Relaxed surfaces of TiTaGe4 (F222)

Miller indices refer to the conventional cell with roughly a = 8.6 Å, b = 5.0 Å, c = 8.8 Å. A slab's termination, or an adsorbate's site, needn't be the most stable one. Unless it was free, the lattice is the bulk crystal's, which may come from another functional.

A (311) slab (16 Ge, 4 Ta and 4 Ti atoms), relaxed in r2SCAN with the first 12 atoms held:
24
Lattice="5.0607 0 0 -1.3199 7.8478 0 0 0 22.7916" pbc="T T F"
Ti 0 0 9.909
Ge 1.247 2.583 9.859
Ge 2.494 5.265 9.958
Ge 2.53 0.407 10.524
Ta 3.777 3.015 10.511
Ge -0.036 5.622 10.498
Ti 1.247 4.212 12.318
Ge 2.494 6.795 12.268
Ge 0 1.629 12.367
Ge 2.53 1.987 12.907
Ge 3.777 4.619 12.933
Ta -0.036 7.227 12.92
Ge 1.317 1.117 7.441
Ge 3.661 6.339 7.484
Ti 2.544 3.661 7.755
Ge -0.003 4.202 7.844
Ge 3.802 1.405 8.073
Ta 1.157 6.7 8.242
Ti 3.839 0.533 14.611
Ge 1.185 5.803 14.763
Ta 2.487 3.587 15.036
Ge -0.045 3.03 15.091
Ge 1.348 0.912 15.359
Ge 3.67 6.147 15.399

A (311) slab (16 Ge, 4 Ta and 4 Ti atoms), relaxed in r2SCAN with the first 12 atoms held:
24
Lattice="5.0607 0 0 -1.3199 7.8478 0 0 0 22.7916" pbc="T T F"
Ge 1.317 1.117 6.191
Ge 3.661 6.339 6.234
Ti 2.544 3.661 6.505
Ge -0.003 4.202 6.594
Ge 3.802 1.405 6.823
Ta 1.157 6.7 6.992
Ge 1.247 2.583 8.609
Ti 0 0 8.659
Ge 2.494 5.265 8.708
Ge -0.036 5.622 9.248
Ge 2.53 0.407 9.274
Ta 3.777 3.015 9.261
Ti 1.307 4.255 11.149
Ge 2.514 6.784 11.09
Ge -0.015 1.669 11.156
Ge 2.495 1.993 11.659
Ta -0.019 7.272 11.708
Ge 3.846 4.636 11.773
Ti 3.835 0.567 13.384
Ge 1.2 5.85 13.578
Ta 2.481 3.605 13.812
Ge -0.052 3.049 13.873
Ge 1.349 0.935 14.141
Ge 3.692 6.187 14.2

A (311) slab (16 Ge, 4 Ta and 4 Ti atoms), relaxed in r2SCAN with the first 12 atoms held:
24
Lattice="5.0607 0 0 -1.3199 7.8478 0 0 0 22.7916" pbc="T T F"
Ge 3.67 6.147 6.142
Ge 1.348 0.912 6.182
Ge -0.045 3.03 6.45
Ta 2.487 3.587 6.506
Ge 1.185 5.803 6.778
Ti 3.839 0.533 6.931
Ge 2.53 1.987 8.634
Ge 3.777 4.619 8.609
Ta -0.036 7.227 8.622
Ge 0 1.629 9.174
Ti 1.247 4.212 9.224
Ge 2.494 6.795 9.274
Ge 2.517 0.419 11.076
Ta 3.713 2.976 11.081
Ge -0.001 5.578 11.105
Ge 2.558 5.271 11.606
Ti 3.738 7.814 11.659
Ge 1.163 2.547 11.778
Ta 1.166 6.67 13.331
Ge 3.788 1.369 13.521
Ti 2.539 3.639 13.799
Ge -0.006 4.189 13.753
Ge 1.298 1.08 14.145
Ge 3.663 6.324 14.096

A (311) slab with H added as an adsorbate (32 Ge, 1 H, 8 Ta and 8 Ti atoms), relaxed in r2SCAN with the first 24 atoms held:
49
Lattice="3.7408 7.8478 0 -6.3807 7.8478 0 0 0 22.7916" pbc="T T F"
Ge -1.4 6.339 6.234
Ge -5.064 8.964 6.191
Ge -0.003 8.964 6.191
Ge -2.719 14.187 6.234
Ti -2.517 3.661 6.505
Ti -3.837 11.509 6.505
Ge -0.003 4.202 6.594
Ge -1.323 12.05 6.594
Ge -2.578 9.253 6.823
Ge 2.482 9.253 6.823
Ta -3.903 6.7 6.992
Ta 1.157 6.7 6.992
Ge -5.134 10.431 8.609
Ge -0.073 10.431 8.609
Ti 0 0 8.659
Ge -2.567 5.265 8.708
Ge 2.494 5.265 8.708
Ti -1.32 7.848 8.659
Ge -0.036 5.622 9.248
Ge -1.356 13.47 9.248
Ta -1.283 3.015 9.261
Ge -3.85 8.255 9.274
Ge 1.21 8.255 9.274
Ta -2.603 10.863 9.261
Ge -0.025 1.646 11.138
Ti 1.291 4.249 11.087
Ge -2.546 6.779 11.102
Ge 2.512 6.767 11.101
Ti -0.019 12.097 11.148
Ge -1.346 9.508 11.153
Ta -5.084 7.262 11.684
Ta -0.018 7.266 11.703
Ge -3.912 9.843 11.694
Ge 1.169 9.837 11.66
Ge -1.209 4.627 11.77
Ge -2.548 12.472 11.798
Ti -2.541 8.414 13.391
Ti 2.511 8.397 13.37
Ge -3.875 5.836 13.565
Ge 1.204 5.821 13.562
Ta -2.57 3.597 13.801
Ge -0.043 3.023 13.896
Ge -1.36 10.881 13.915
Ta -3.892 11.438 13.958
Ge -5.041 8.736 14.126
Ge 0.034 8.769 14.134
Ge -1.357 6.172 14.188
Ge -2.673 14.056 14.23
H -4.278 11.671 15.689

A (311) slab with H added as an adsorbate (32 Ge, 1 H, 8 Ta and 8 Ti atoms), relaxed in r2SCAN with the first 24 atoms held:
49
Lattice="3.7408 7.8478 0 -6.3807 7.8478 0 0 0 22.7916" pbc="T T F"
Ge -1.391 6.147 6.142
Ge -2.71 13.995 6.142
Ge -5.032 8.76 6.182
Ge 0.028 8.76 6.182
Ge -0.045 3.03 6.45
Ta -2.573 3.587 6.506
Ge -1.364 10.878 6.45
Ta -3.893 11.435 6.506
Ge -3.875 5.803 6.778
Ge 1.185 5.803 6.778
Ti -2.542 8.381 6.931
Ti 2.519 8.381 6.931
Ge -1.283 4.619 8.609
Ta -5.097 7.227 8.622
Ta -0.036 7.227 8.622
Ge -3.85 9.834 8.634
Ge 1.21 9.834 8.634
Ge -2.603 12.467 8.609
Ge 0 1.629 9.174
Ti 1.247 4.212 9.224
Ge -1.32 9.477 9.174
Ti -0.073 12.06 9.224
Ge -2.567 6.795 9.274
Ge 2.494 6.795 9.274
Ta -1.346 2.983 11.078
Ge 0.004 5.583 11.114
Ge -3.862 8.274 11.095
Ge 1.214 8.267 11.078
Ta -2.665 10.83 11.051
Ge -1.306 13.46 11.092
Ge -2.496 5.271 11.629
Ti -1.307 7.836 11.619
Ge -3.812 13.107 11.62
Ge -0.145 10.39 11.72
Ti -2.648 15.668 11.672
Ge 1.162 2.56 11.797
Ta 1.215 6.692 13.323
Ta -3.85 6.564 13.444
Ge -2.586 9.209 13.513
Ge 2.471 9.244 13.533
Ge -1.436 11.901 13.527
Ti -2.595 3.696 13.843
Ge -0.031 4.232 13.787
Ti -3.898 11.464 13.815
Ge -1.289 6.485 14.107
Ge -5.058 8.88 14.144
Ge -2.699 14.116 14.119
Ge 0.001 8.96 14.193
H -3.481 5.237 14.753
